Relaxed structures: I4/mcm CuAl2(101) on P21/m HfSe3(101)

4 cells of CuAl2(101) on 2 of HfSe3(101), with [10-1] along [010]; the film is strained by −2.9% and −4.0% in the plane and +4.2% along its normal. The learned potential PET-MAD placed the film on the substrate, for up to three pairs of terminations. DFT then relaxed up to 6 Å on each side of the interface, with the rest of the substrate held and the rest of the film rigid, and the same atoms of each slab alone.

The interface (56 Al, 28 Cu, 20 Hf and 60 Se atoms), relaxed in r2SCAN+rVV10:
164
Lattice="7.4461 0 0 0 11.5024 0 0 0 50.4" pbc="T T F"
Se 0.933 5.642 7.662
Se 4.656 5.642 7.662
Se 2.794 8.569 7.926
Se 6.518 8.569 7.926
Se 2.79 0.481 8.862
Se 6.513 0.481 8.862
Hf 0.93 9.959 9.198
Hf 4.653 9.959 9.198
Se 0.929 4.214 9.541
Se 4.652 4.214 9.541
Hf 2.792 6.217 9.562
Hf 6.515 6.217 9.562
Se 0.931 7.772 10.797
Se 4.654 7.772 10.797
Se 2.797 10.898 10.959
Se 6.52 10.898 10.959
Se 0.93 2.458 12.15
Se 4.653 2.458 12.15
Se 2.793 5.423 12.374
Se 6.516 5.423 12.374
Hf 0.931 7.037 13.518
Hf 4.654 7.037 13.518
Se 2.792 9.044 13.496
Se 6.515 9.044 13.496
Hf 2.792 3.08 14.029
Hf 6.515 3.08 14.029
Se 0.931 1.073 14.051
Se 4.654 1.073 14.051
Se 0.931 4.69 15.158
Se 4.654 4.69 15.158
Se 2.792 7.659 15.412
Se 6.515 7.659 15.412
Se 0.931 10.872 16.535
Se 4.654 10.872 16.535
Se 2.792 2.339 16.79
Se 6.515 2.339 16.79
Hf 0.931 3.949 17.919
Hf 4.654 3.949 17.919
Se 2.792 5.955 17.897
Se 6.515 5.955 17.897
Hf 2.792 11.494 18.43
Hf 6.515 11.494 18.43
Se 0.931 9.487 18.452
Se 4.654 9.487 18.452
Se 0.931 1.601 19.559
Se 4.654 1.601 19.559
Se 2.792 4.571 19.813
Se 6.515 4.571 19.813
Se 0.931 7.783 20.936
Se 4.654 7.783 20.936
Se 2.792 10.753 21.191
Se 6.515 10.753 21.191
Hf 0.931 0.86 22.32
Hf 4.654 0.86 22.32
Se 2.792 2.867 22.297
Se 6.515 2.867 22.297
Hf 2.792 8.405 22.831
Hf 6.515 8.405 22.831
Se 0.931 6.399 22.853
Se 4.654 6.399 22.853
Se 0.95 10.029 23.922
Se 4.676 10.033 23.912
Se 2.796 1.482 24.24
Se 6.523 1.491 24.238
Se 0.922 4.787 25.358
Se 2.855 7.69 25.596
Se 6.577 7.749 25.575
Se 4.602 4.392 25.87
Hf 4.733 9.476 26.52
Hf 1.059 9.438 26.566
Se 2.92 11.261 26.634
Se 6.657 11.199 26.74
Hf 6.55 5.531 27.04
Hf 2.618 5.409 27.182
Se 4.575 7.089 28.348
Se 0.563 3.717 28.372
Se 0.923 7.222 28.477
Se 3.935 3.47 29.191
Se 1.562 10.534 29.377
Se 5.043 10.985 29.372
Al 4.082 1.447 30.664
Al 0.38 4.329 30.69
Al 4.076 7.241 30.72
Cu 1.55 6.626 30.833
Al 7.107 10.677 30.751
Cu 1.518 0.928 30.944
Cu 5.388 3.709 31.015
Cu 5.148 9.351 31.127
Al 3.031 4.587 31.276
Al 6.765 7.48 31.403
Al 2.949 10.251 31.387
Al 6.745 1.732 31.592
Al 1.634 2.807 32.649
Al 5.308 5.64 32.659
Al 1.522 8.475 32.695
Al 5.24 11.352 32.795
Cu 2.999 0.785 32.863
Cu 2.998 6.515 32.885
Cu 6.723 9.443 32.95
Cu 6.745 3.715 32.96
Al 0.741 5.684 33.113
Al 4.457 2.796 33.228
Al 4.397 8.545 33.294
Al 0.741 11.392 33.255
Al 6.718 1.71 34.52
Al 2.979 4.612 34.534
Al 6.721 7.446 34.492
Al 2.973 10.347 34.553
Cu 4.396 0.858 34.872
Cu 0.71 3.733 34.854
Cu 4.416 6.591 34.85
Cu 0.676 9.46 34.885
Al 2.138 1.721 35.143
Al 5.843 4.571 35.179
Al 2.13 7.452 35.167
Al 5.851 10.331 35.225
Al 4.386 2.783 36.491
Al 0.663 5.659 36.491
Al 4.386 8.534 36.491
Al 0.663 11.41 36.491
Cu 5.825 0.79 36.787
Cu 2.102 3.666 36.787
Cu 5.825 6.541 36.787
Cu 2.102 9.417 36.787
Al 7.259 2.789 37.085
Al 3.536 5.665 37.085
Al 7.259 8.54 37.085
Al 3.536 11.416 37.085
Al 2.102 1.722 38.45
Al 5.825 4.598 38.45
Al 2.102 7.474 38.45
Al 5.825 10.349 38.45
Cu 7.259 0.841 38.724
Cu 3.536 3.716 38.724
Cu 7.259 6.592 38.724
Cu 3.536 9.467 38.724
Al 4.979 1.725 39.028
Al 1.256 4.601 39.028
Al 4.979 7.477 39.028
Al 1.256 10.352 39.028
Al 7.248 2.791 40.361
Al 3.525 5.666 40.361
Al 7.248 8.542 40.361
Al 3.525 11.418 40.361
Cu 1.261 0.798 40.659
Cu 4.984 3.674 40.659
Cu 1.261 6.55 40.659
Cu 4.984 9.425 40.659
Al 2.678 2.812 41.02
Al 6.401 5.688 41.02
Al 2.678 8.563 41.02
Al 6.401 11.439 41.02
Al 4.975 1.803 42.45
Al 1.252 4.678 42.45
Al 4.975 7.554 42.45
Al 1.252 10.429 42.45
Cu 2.746 0.844 42.691
Cu 6.469 3.719 42.691
Cu 2.746 6.595 42.691
Cu 6.469 9.471 42.691
Al 0.458 1.773 42.847
Al 4.181 4.649 42.847
Al 0.458 7.524 42.847
Al 4.181 10.4 42.847

The slab of P21/m HfSe3(101) alone (20 Hf and 60 Se atoms), relaxed in r2SCAN+rVV10:
80
Lattice="7.4461 0 0 0 11.5024 0 0 0 34.56" pbc="T T F"
Se 0.933 5.642 6.766
Se 4.656 5.642 6.766
Se 2.794 8.569 7.03
Se 6.518 8.569 7.03
Se 2.79 0.481 7.966
Se 6.513 0.481 7.966
Hf 0.93 9.959 8.302
Hf 4.653 9.959 8.302
Se 0.929 4.214 8.645
Se 4.652 4.214 8.645
Hf 2.792 6.217 8.666
Hf 6.515 6.217 8.666
Se 0.931 7.772 9.901
Se 4.654 7.772 9.901
Se 2.797 10.898 10.063
Se 6.52 10.898 10.063
Se 0.93 2.458 11.254
Se 4.653 2.458 11.254
Se 2.793 5.423 11.479
Se 6.516 5.423 11.479
Hf 0.931 7.037 12.622
Hf 4.654 7.037 12.622
Se 2.792 9.044 12.6
Se 6.515 9.044 12.6
Hf 2.792 3.08 13.133
Hf 6.515 3.08 13.133
Se 0.931 1.073 13.155
Se 4.654 1.073 13.155
Se 0.931 4.69 14.262
Se 4.654 4.69 14.262
Se 2.792 7.659 14.517
Se 6.515 7.659 14.517
Se 0.931 10.872 15.64
Se 4.654 10.872 15.64
Se 2.792 2.339 15.894
Se 6.515 2.339 15.894
Hf 0.931 3.949 17.023
Hf 4.654 3.949 17.023
Se 2.792 5.955 17.001
Se 6.515 5.955 17.001
Hf 2.792 11.494 17.534
Hf 6.515 11.494 17.534
Se 0.931 9.487 17.556
Se 4.654 9.487 17.556
Se 0.931 1.601 18.663
Se 4.654 1.601 18.663
Se 2.792 4.571 18.917
Se 6.515 4.571 18.917
Se 0.931 7.783 20.04
Se 4.654 7.783 20.04
Se 2.792 10.753 20.295
Se 6.515 10.753 20.295
Hf 0.931 0.86 21.424
Hf 4.654 0.86 21.424
Se 2.792 2.867 21.402
Se 6.515 2.867 21.402
Hf 2.792 8.405 21.935
Hf 6.515 8.405 21.935
Se 0.931 6.399 21.957
Se 4.654 6.399 21.957
Se 0.931 10.016 23.082
Se 4.654 10.015 23.082
Se 2.793 1.475 23.312
Se 6.516 1.475 23.312
Se 0.926 4.528 24.503
Se 4.649 4.529 24.502
Se 2.789 7.667 24.647
Se 6.513 7.667 24.647
Hf 0.928 9.215 25.882
Hf 4.651 9.214 25.882
Se 2.789 11.22 25.915
Se 6.512 11.22 25.915
Hf 2.788 5.489 26.251
Hf 6.511 5.489 26.251
Se 0.926 3.472 26.618
Se 4.65 3.471 26.616
Se 0.926 6.882 27.534
Se 4.649 6.882 27.534
Se 2.79 9.774 27.78
Se 6.513 9.773 27.78

The strained slab of I4/mcm CuAl2(101) alone (56 Al and 28 Cu atoms), relaxed in r2SCAN+rVV10:
84
Lattice="7.4461 0 0 0 11.5024 0 0 0 25.6" pbc="T T F"
Al 3.94 1.748 6.777
Al 0.217 4.623 6.777
Al 3.94 7.499 6.777
Al 0.217 10.375 6.777
Cu 1.664 0.817 6.979
Cu 5.387 3.692 6.979
Cu 1.664 6.568 6.98
Cu 5.387 9.443 6.98
Al 6.862 1.741 7.282
Al 3.139 4.617 7.282
Al 6.862 7.492 7.282
Al 3.139 10.368 7.282
Al 1.699 2.76 8.625
Al 5.422 5.636 8.625
Al 1.699 8.511 8.625
Al 5.422 11.387 8.625
Cu 3.133 0.768 8.991
Cu 6.856 3.643 8.991
Cu 3.133 6.519 8.991
Cu 6.856 9.394 8.991
Al 4.594 2.753 9.275
Al 0.871 5.629 9.275
Al 4.594 8.505 9.275
Al 0.871 11.38 9.275
Al 6.849 1.68 10.543
Al 3.126 4.556 10.543
Al 6.849 7.431 10.543
Al 3.126 10.307 10.543
Cu 4.566 0.807 10.905
Cu 0.843 3.682 10.905
Cu 4.566 6.558 10.905
Cu 0.843 9.434 10.905
Al 2.272 1.684 11.182
Al 5.995 4.56 11.182
Al 2.272 7.436 11.182
Al 5.995 10.311 11.182
Al 4.546 2.749 12.507
Al 0.823 5.624 12.507
Al 4.546 8.5 12.507
Al 0.823 11.376 12.507
Cu 5.985 0.756 12.803
Cu 2.262 3.631 12.803
Cu 5.985 6.507 12.803
Cu 2.262 9.382 12.803
Al 7.419 2.755 13.101
Al 3.696 5.63 13.101
Al 7.419 8.506 13.101
Al 3.696 11.382 13.101
Al 2.262 1.688 14.466
Al 5.985 4.564 14.466
Al 2.262 7.439 14.466
Al 5.985 10.315 14.466
Cu 7.419 0.806 14.74
Cu 3.696 3.682 14.74
Cu 7.419 6.557 14.74
Cu 3.696 9.433 14.74
Al 5.139 1.691 15.044
Al 1.416 4.566 15.044
Al 5.139 7.442 15.044
Al 1.416 10.318 15.044
Al 7.408 2.756 16.378
Al 3.685 5.632 16.378
Al 7.408 8.508 16.378
Al 3.685 11.383 16.378
Cu 1.421 0.764 16.675
Cu 5.144 3.64 16.675
Cu 1.421 6.515 16.675
Cu 5.144 9.391 16.675
Al 2.838 2.778 17.036
Al 6.561 5.653 17.036
Al 2.838 8.529 17.036
Al 6.561 11.405 17.036
Al 5.135 1.768 18.466
Al 1.412 4.644 18.466
Al 5.135 7.519 18.466
Al 1.412 10.395 18.466
Cu 2.906 0.809 18.708
Cu 6.629 3.685 18.708
Cu 2.906 6.561 18.708
Cu 6.629 9.436 18.708
Al 0.618 1.739 18.863
Al 4.341 4.614 18.863
Al 0.618 7.49 18.863
Al 4.341 10.366 18.863

The interface (56 Al, 28 Cu, 20 Hf and 60 Se atoms), relaxed in r2SCAN+rVV10:
164
Lattice="7.4461 0 0 0 11.5024 0 0 0 51.84" pbc="T T F"
Se 0.931 6.088 6.667
Se 4.654 6.088 6.667
Se 0.929 4.337 8.262
Se 4.652 4.337 8.262
Hf 2.791 6.304 8.688
Hf 6.514 6.304 8.688
Se 0.929 7.945 9.628
Se 4.652 7.945 9.628
Se 0.927 2.503 10.93
Se 4.65 2.503 10.93
Se 2.79 5.427 11.248
Se 6.513 5.427 11.248
Hf 0.927 7.086 12.335
Hf 4.65 7.086 12.335
Se 2.785 9.075 12.342
Se 6.508 9.075 12.342
Se 0.935 1.066 12.792
Se 4.658 1.066 12.792
Hf 2.79 3.076 12.84
Hf 6.513 3.076 12.84
Se 0.931 4.69 13.972
Se 4.654 4.69 13.972
Se 2.792 7.659 14.226
Se 6.515 7.659 14.226
Se 0.931 10.872 15.349
Se 4.654 10.872 15.349
Se 2.792 2.339 15.604
Se 6.515 2.339 15.604
Hf 0.931 3.949 16.733
Hf 4.654 3.949 16.733
Se 2.792 5.955 16.71
Se 6.515 5.955 16.71
Hf 2.792 11.494 17.244
Hf 6.515 11.494 17.244
Se 0.931 9.487 17.266
Se 4.654 9.487 17.266
Se 0.931 1.601 18.373
Se 4.654 1.601 18.373
Se 2.792 4.571 18.627
Se 6.515 4.571 18.627
Se 0.931 7.783 19.75
Se 4.654 7.783 19.75
Se 2.792 10.753 20.004
Se 6.515 10.753 20.004
Hf 0.931 0.86 21.134
Hf 4.654 0.86 21.134
Se 2.792 2.867 21.111
Se 6.515 2.867 21.111
Hf 2.792 8.405 21.645
Hf 6.515 8.405 21.645
Se 0.931 6.399 21.667
Se 4.654 6.399 21.667
Se 0.931 10.015 22.774
Se 4.654 10.015 22.774
Se 2.792 1.482 23.028
Se 6.515 1.482 23.028
Se 0.931 4.695 24.151
Se 4.654 4.695 24.151
Se 2.792 7.664 24.405
Se 6.515 7.664 24.405
Hf 0.93 9.27 25.55
Hf 4.654 9.287 25.542
Se 2.787 11.271 25.617
Se 6.52 11.27 25.609
Se 0.93 3.249 26.009
Se 4.652 3.247 26.002
Hf 2.791 5.241 26.034
Hf 6.516 5.241 26.035
Se 4.651 6.926 27.141
Se 0.93 6.877 27.187
Se 2.791 9.818 27.482
Se 6.517 9.825 27.482
Se 2.817 4.182 28.636
Se 6.471 4.195 28.635
Hf 4.626 5.847 29.537
Hf 0.924 5.709 29.617
Se 6.521 7.467 30.557
Se 2.745 7.333 30.672
Se 0.901 3.749 31.521
Se 4.787 4.152 31.644
Al 7.09 1.597 33.029
Al 2.835 4.074 33.014
Al 6.933 7.405 33.013
Al 3.353 10.439 33.073
Cu 4.65 2.23 33.251
Cu 0.757 5.357 33.322
Al 2.384 7.283 33.27
Cu 4.595 8.36 33.325
Cu 0.941 11.065 33.287
Al 6.126 10.285 33.597
Al 2.371 1.472 33.755
Al 5.99 4.524 33.8
Al 1.017 9.061 34.84
Al 4.552 6.399 34.908
Al 4.662 0.475 35.042
Al 0.892 3.382 35.035
Cu 2.355 5.374 35.143
Cu 6.079 2.49 35.218
Cu 6.109 8.299 35.226
Cu 2.343 11.085 35.333
Al 3.825 3.401 35.525
Al 0.042 6.229 35.548
Al 0.081 0.456 35.606
Al 3.812 9.148 35.593
Al 2.364 1.598 36.833
Al 2.333 7.311 36.809
Al 6.054 4.457 36.852
Al 6.048 10.184 36.883
Cu 0.044 2.448 37.188
Cu 3.751 5.329 37.153
Cu 0.056 8.188 37.157
Cu 3.768 11.082 37.236
Al 5.214 1.59 37.488
Al 1.487 4.46 37.482
Al 5.204 7.333 37.456
Al 1.472 10.195 37.487
Al 0.022 0.51 38.803
Al 3.745 3.386 38.803
Al 0.022 6.262 38.803
Al 3.745 9.137 38.803
Cu 1.461 2.504 39.099
Cu 5.184 5.379 39.099
Cu 1.461 8.255 39.099
Cu 5.184 11.13 39.099
Al 2.895 0.505 39.398
Al 6.618 3.38 39.398
Al 2.895 6.256 39.398
Al 6.618 9.132 39.398
Al 5.184 1.571 40.762
Al 1.461 4.447 40.762
Al 5.184 7.322 40.762
Al 1.461 10.198 40.762
Cu 2.895 2.453 41.036
Cu 6.618 5.329 41.036
Cu 2.895 8.204 41.036
Cu 6.618 11.08 41.036
Al 0.615 1.568 41.34
Al 4.338 4.444 41.34
Al 0.615 7.32 41.34
Al 4.338 10.195 41.34
Al 2.884 0.503 42.673
Al 6.607 3.379 42.673
Al 2.884 6.254 42.673
Al 6.607 9.13 42.673
Cu 4.343 2.495 42.971
Cu 0.62 5.371 42.971
Cu 4.343 8.246 42.971
Cu 0.62 11.122 42.971
Al 5.76 0.481 43.332
Al 2.037 3.357 43.332
Al 5.76 6.233 43.332
Al 2.037 9.108 43.332
Al 0.611 1.491 44.762
Al 4.334 4.367 44.762
Al 0.611 7.242 44.762
Al 4.334 10.118 44.762
Cu 5.828 2.45 45.004
Cu 2.105 5.326 45.004
Cu 5.828 8.201 45.004
Cu 2.105 11.077 45.004
Al 3.54 1.52 45.159
Al 7.263 4.396 45.159
Al 3.54 7.272 45.159
Al 7.263 10.147 45.159

The slab of P21/m HfSe3(101) alone (20 Hf and 60 Se atoms), relaxed in r2SCAN+rVV10:
80
Lattice="7.4461 0 0 0 11.5024 0 0 0 38.4" pbc="T T F"
Se 0.931 6.088 6.675
Se 4.654 6.088 6.675
Se 0.929 4.337 8.271
Se 4.652 4.337 8.271
Hf 2.791 6.304 8.696
Hf 6.514 6.304 8.696
Se 0.929 7.945 9.636
Se 4.652 7.945 9.636
Se 0.927 2.503 10.938
Se 4.65 2.503 10.938
Se 2.79 5.427 11.257
Se 6.513 5.427 11.257
Hf 0.927 7.086 12.343
Hf 4.65 7.086 12.343
Se 2.785 9.075 12.35
Se 6.508 9.075 12.35
Se 0.935 1.066 12.8
Se 4.658 1.066 12.8
Hf 2.79 3.076 12.848
Hf 6.513 3.076 12.848
Se 0.931 4.69 13.98
Se 4.654 4.69 13.98
Se 2.792 7.659 14.235
Se 6.515 7.659 14.235
Se 0.931 10.872 15.358
Se 4.654 10.872 15.358
Se 2.792 2.339 15.612
Se 6.515 2.339 15.612
Hf 0.931 3.949 16.741
Hf 4.654 3.949 16.741
Se 2.792 5.955 16.719
Se 6.515 5.955 16.719
Se 0.931 9.487 17.274
Se 4.654 9.487 17.274
Hf 2.792 11.494 17.252
Hf 6.515 11.494 17.252
Se 0.931 1.601 18.381
Se 4.654 1.601 18.381
Se 2.792 4.571 18.636
Se 6.515 4.571 18.636
Se 0.931 7.783 19.759
Se 4.654 7.783 19.759
Se 2.792 10.753 20.013
Se 6.515 10.753 20.013
Hf 0.931 0.86 21.142
Hf 4.654 0.86 21.142
Se 2.792 2.867 21.12
Se 6.515 2.867 21.12
Se 0.931 6.399 21.675
Se 4.654 6.399 21.675
Hf 2.792 8.405 21.653
Hf 6.515 8.405 21.653
Se 0.931 10.015 22.782
Se 4.654 10.015 22.782
Se 2.792 1.482 23.037
Se 6.515 1.482 23.037
Se 0.931 4.695 24.16
Se 4.654 4.695 24.16
Se 2.792 7.664 24.414
Se 6.515 7.664 24.414
Hf 0.931 9.28 25.541
Hf 4.654 9.28 25.541
Se 2.79 11.287 25.59
Se 6.513 11.287 25.59
Se 0.929 3.296 26.062
Se 4.652 3.296 26.062
Hf 2.791 5.28 26.058
Hf 6.514 5.28 26.058
Se 0.93 6.937 27.142
Se 4.653 6.937 27.142
Se 2.794 9.845 27.457
Se 6.517 9.845 27.457
Se 2.791 4.404 28.756
Se 6.514 4.404 28.756
Hf 0.93 6.05 29.693
Hf 4.653 6.05 29.693
Se 2.789 8.008 30.135
Se 6.512 8.008 30.135
Se 2.793 6.258 31.726
Se 6.516 6.258 31.726
